Relaxed structures from a DFT study of CH3CH2C adsorbed on N/Ti-terminated TiN(100)

They can include metastable forms and reference structures, such as a clean host or a free molecule. Learned potentials proposed many of the starting structures, and made any amorphous part.

A slab (C3H5N48Ti48), relaxed in rev-vdW-DF2 with the first 48 atoms held:
104
Lattice="10.7848 0 0 -4.148 9.9552 0 0 0 25" pbc="T T F"
N 0.01 0 6
Ti 2.084 0.415 6
N 4.158 0.83 6
Ti 6.232 1.244 6
N 8.306 1.659 6
Ti -0.405 2.074 6
N 1.669 2.489 6
Ti 3.743 2.904 6
N 5.817 3.318 6
Ti 7.891 3.733 6
N -0.82 4.148 6
Ti 1.254 4.563 6
N 3.328 4.978 6
Ti 5.402 5.392 6
N 7.476 5.807 6
Ti -1.234 6.222 6
N 0.84 6.637 6
Ti 2.914 7.052 6
N 4.988 7.466 6
Ti 7.062 7.881 6
N -1.649 8.296 6
Ti 0.425 8.711 6
N 2.499 9.126 6
Ti 4.573 9.54 6
Ti 0.01 0 8.115
N 2.084 0.415 8.115
Ti 4.158 0.83 8.115
N 6.232 1.244 8.115
Ti 8.306 1.659 8.115
N -0.405 2.074 8.115
Ti 1.669 2.489 8.115
N 3.743 2.904 8.115
Ti 5.817 3.318 8.115
N 7.891 3.733 8.115
Ti -0.82 4.148 8.115
N 1.254 4.563 8.115
Ti 3.328 4.978 8.115
N 5.402 5.392 8.115
Ti 7.476 5.807 8.115
N -1.234 6.222 8.115
Ti 0.84 6.637 8.115
N 2.914 7.052 8.115
Ti 4.988 7.466 8.115
N 7.062 7.881 8.115
Ti -1.649 8.296 8.115
N 0.425 8.711 8.115
Ti 2.499 9.126 8.115
N 4.573 9.54 8.115
Ti 2.076 0.433 10.229
N 4.151 0.832 10.243
Ti 6.224 1.237 10.222
N 8.305 1.658 10.241
Ti 3.737 2.901 10.205
N 5.819 3.32 10.241
Ti 7.911 3.732 10.229
Ti 1.248 4.553 10.209
N 3.334 4.983 10.236
Ti 5.415 5.397 10.21
N 7.482 5.802 10.243
Ti -1.235 6.215 10.205
N 0.843 6.644 10.236
Ti 2.921 7.063 10.205
N 4.989 7.461 10.236
Ti 7.058 7.87 10.222
N -1.649 8.298 10.241
Ti 0.424 8.724 10.21
N 2.494 9.125 10.235
Ti 4.572 9.539 10.228
N -4.139 9.954 10.241
Ti -0.388 2.1 10.276
N 1.669 2.49 10.27
N -0.818 4.148 10.271
Ti 4.16 0.828 12.24
Ti 8.193 1.618 12.22
Ti 5.808 3.332 12.23
Ti 3.34 4.999 12.219
Ti 7.474 5.808 12.24
Ti 0.855 6.656 12.219
Ti 4.978 7.451 12.23
Ti -1.633 8.293 12.23
Ti 2.488 9.11 12.23
Ti 6.652 9.836 12.22
Ti 1.72 2.528 12.337
Ti -0.801 4.209 12.339
N 1.299 4.629 12.302
N 2.07 0.41 12.393
N 6.208 1.243 12.399
N -0.443 2.015 12.367
N 3.739 2.914 12.396
N 7.893 3.718 12.393
N 5.409 5.388 12.385
N -1.223 6.221 12.396
N 2.918 7.057 12.378
N 7.07 7.859 12.399
N 0.419 8.715 12.385
N 4.568 9.533 12.391
C -0.053 2.596 13.586
C -0.467 1.967 14.9
H -0.101 0.918 14.973
H 9.21 1.903 14.981
C 0.07 2.756 16.093
H 1.17 2.794 16.063
H -0.298 3.792 16.063
H -0.235 2.305 17.047

A slab (C3H5N48Ti48), relaxed in rev-vdW-DF2 with the first 48 atoms held:
104
Lattice="10.7848 0 0 -4.148 9.9552 0 0 0 25" pbc="T T F"
N 0.01 0 6
Ti 2.084 0.415 6
N 4.158 0.83 6
Ti 6.232 1.244 6
N 8.306 1.659 6
Ti -0.405 2.074 6
N 1.669 2.489 6
Ti 3.743 2.904 6
N 5.817 3.318 6
Ti 7.891 3.733 6
N -0.82 4.148 6
Ti 1.254 4.563 6
N 3.328 4.978 6
Ti 5.402 5.392 6
N 7.476 5.807 6
Ti -1.234 6.222 6
N 0.84 6.637 6
Ti 2.914 7.052 6
N 4.988 7.466 6
Ti 7.062 7.881 6
N -1.649 8.296 6
Ti 0.425 8.711 6
N 2.499 9.126 6
Ti 4.573 9.54 6
Ti 0.01 0 8.115
N 2.084 0.415 8.115
Ti 4.158 0.83 8.115
N 6.232 1.244 8.115
Ti 8.306 1.659 8.115
N -0.405 2.074 8.115
Ti 1.669 2.489 8.115
N 3.743 2.904 8.115
Ti 5.817 3.318 8.115
N 7.891 3.733 8.115
Ti -0.82 4.148 8.115
N 1.254 4.563 8.115
Ti 3.328 4.978 8.115
N 5.402 5.392 8.115
Ti 7.476 5.807 8.115
N -1.234 6.222 8.115
Ti 0.84 6.637 8.115
N 2.914 7.052 8.115
Ti 4.988 7.466 8.115
N 7.062 7.881 8.115
Ti -1.649 8.296 8.115
N 0.425 8.711 8.115
Ti 2.499 9.126 8.115
N 4.573 9.54 8.115
N 0.004 0.003 10.238
Ti 2.09 0.417 10.231
N 4.156 0.825 10.239
Ti 6.228 1.227 10.232
N 8.305 1.658 10.245
Ti -0.408 2.078 10.217
N 1.665 2.494 10.239
Ti 3.743 2.892 10.219
N 5.819 3.314 10.236
Ti 7.893 3.734 10.213
N -0.819 4.149 10.245
Ti 1.255 4.567 10.204
N 3.333 4.977 10.235
Ti 5.41 5.388 10.208
N 7.48 5.807 10.236
Ti -1.221 6.227 10.229
Ti 2.903 7.061 10.209
N 4.989 7.462 10.236
Ti 7.066 7.883 10.216
N -1.648 8.3 10.238
Ti 4.566 9.536 10.204
N 0.843 6.638 10.271
Ti 0.444 8.699 10.282
N 2.499 9.123 10.274
Ti -0.006 0.017 12.228
Ti 4.125 0.934 12.234
Ti 8.304 1.667 12.237
Ti 1.647 2.495 12.229
Ti 5.832 3.328 12.228
Ti -0.827 4.148 12.239
Ti 3.351 4.961 12.22
Ti 7.473 5.79 12.229
Ti 5.008 7.45 12.222
Ti -1.765 8.286 12.218
Ti 0.874 6.589 12.337
N 2.978 7.008 12.299
Ti 2.558 9.118 12.346
N 2.068 0.419 12.385
N 6.227 1.244 12.386
N -0.411 2.078 12.385
N 3.74 2.919 12.397
N 7.893 3.733 12.388
N 1.255 4.568 12.394
N 5.411 5.386 12.374
N -1.237 6.233 12.396
N 7.046 7.878 12.396
N 0.365 8.743 12.384
N 4.568 9.538 12.396
C 0.972 8.354 13.6
H 3.71 0.784 14.549
C 0.304 8.698 14.912
H -0.73 8.287 14.953
C 4.399 0.244 15.233
H 5.397 0.701 15.16
H 0.852 8.181 15.717
H 3.998 0.432 16.242

A slab (C3H5N48Ti48), relaxed in rev-vdW-DF2 with the first 48 atoms held:
104
Lattice="10.7848 0 0 -4.148 9.9552 0 0 0 25" pbc="T T F"
N 0.01 0 6
Ti 2.084 0.415 6
N 4.158 0.83 6
Ti 6.232 1.244 6
N 8.306 1.659 6
Ti -0.405 2.074 6
N 1.669 2.489 6
Ti 3.743 2.904 6
N 5.817 3.318 6
Ti 7.891 3.733 6
N -0.82 4.148 6
Ti 1.254 4.563 6
N 3.328 4.978 6
Ti 5.402 5.392 6
N 7.476 5.807 6
Ti -1.234 6.222 6
N 0.84 6.637 6
Ti 2.914 7.052 6
N 4.988 7.466 6
Ti 7.062 7.881 6
N -1.649 8.296 6
Ti 0.425 8.711 6
N 2.499 9.126 6
Ti 4.573 9.54 6
Ti 0.01 0 8.115
N 2.084 0.415 8.115
Ti 4.158 0.83 8.115
N 6.232 1.244 8.115
Ti 8.306 1.659 8.115
N -0.405 2.074 8.115
Ti 1.669 2.489 8.115
N 3.743 2.904 8.115
Ti 5.817 3.318 8.115
N 7.891 3.733 8.115
Ti -0.82 4.148 8.115
N 1.254 4.563 8.115
Ti 3.328 4.978 8.115
N 5.402 5.392 8.115
Ti 7.476 5.807 8.115
N -1.234 6.222 8.115
Ti 0.84 6.637 8.115
N 2.914 7.052 8.115
Ti 4.988 7.466 8.115
N 7.062 7.881 8.115
Ti -1.649 8.296 8.115
N 0.425 8.711 8.115
Ti 2.499 9.126 8.115
N 4.573 9.54 8.115
N 0.007 0.004 10.235
Ti 2.097 0.408 10.209
Ti 6.218 1.234 10.232
N 8.302 1.66 10.236
Ti -0.412 2.079 10.208
N 1.665 2.489 10.236
Ti 3.742 2.896 10.204
N 5.817 3.317 10.245
Ti 7.891 3.735 10.213
N -0.822 4.151 10.236
Ti 1.255 4.568 10.216
N 3.333 4.973 10.238
Ti 5.407 5.391 10.217
N 7.477 5.808 10.245
Ti -1.234 6.237 10.229
N 0.843 6.639 10.238
Ti 2.913 7.058 10.231
N 4.994 7.465 10.239
Ti 7.066 7.884 10.204
N 2.495 9.122 10.239
Ti 4.563 9.536 10.219
N 4.155 0.828 10.274
N -1.65 8.299 10.271
Ti 0.407 8.723 10.283
Ti 10.771 0.015 12.22
Ti 8.309 1.677 12.228
Ti 1.647 2.502 12.222
Ti 5.826 3.32 12.237
Ti -0.835 4.138 12.229
Ti 3.35 4.97 12.228
Ti 7.48 5.801 12.239
Ti 0.875 6.526 12.218
Ti 5.001 7.448 12.229
Ti 2.608 9.136 12.235
N 2.019 0.457 12.299
Ti 4.128 0.882 12.345
Ti -1.707 8.31 12.337
N 6.234 1.24 12.386
N -0.414 2.08 12.374
N 3.743 2.898 12.396
N 7.89 3.735 12.389
N 1.258 4.547 12.397
N 5.409 5.388 12.385
N -1.223 6.224 12.396
N 2.923 7.038 12.384
N 7.066 7.884 12.394
N 0.478 8.668 12.385
N 4.589 9.543 12.397
C -0.115 9.081 13.6
H 2.625 8.681 14.549
C 0.457 8.598 14.914
H 0.467 7.485 14.955
H 6.059 0.26 15.154
C 1.866 9.119 15.233
H -0.23 8.91 15.718
H 2.193 8.824 16.243
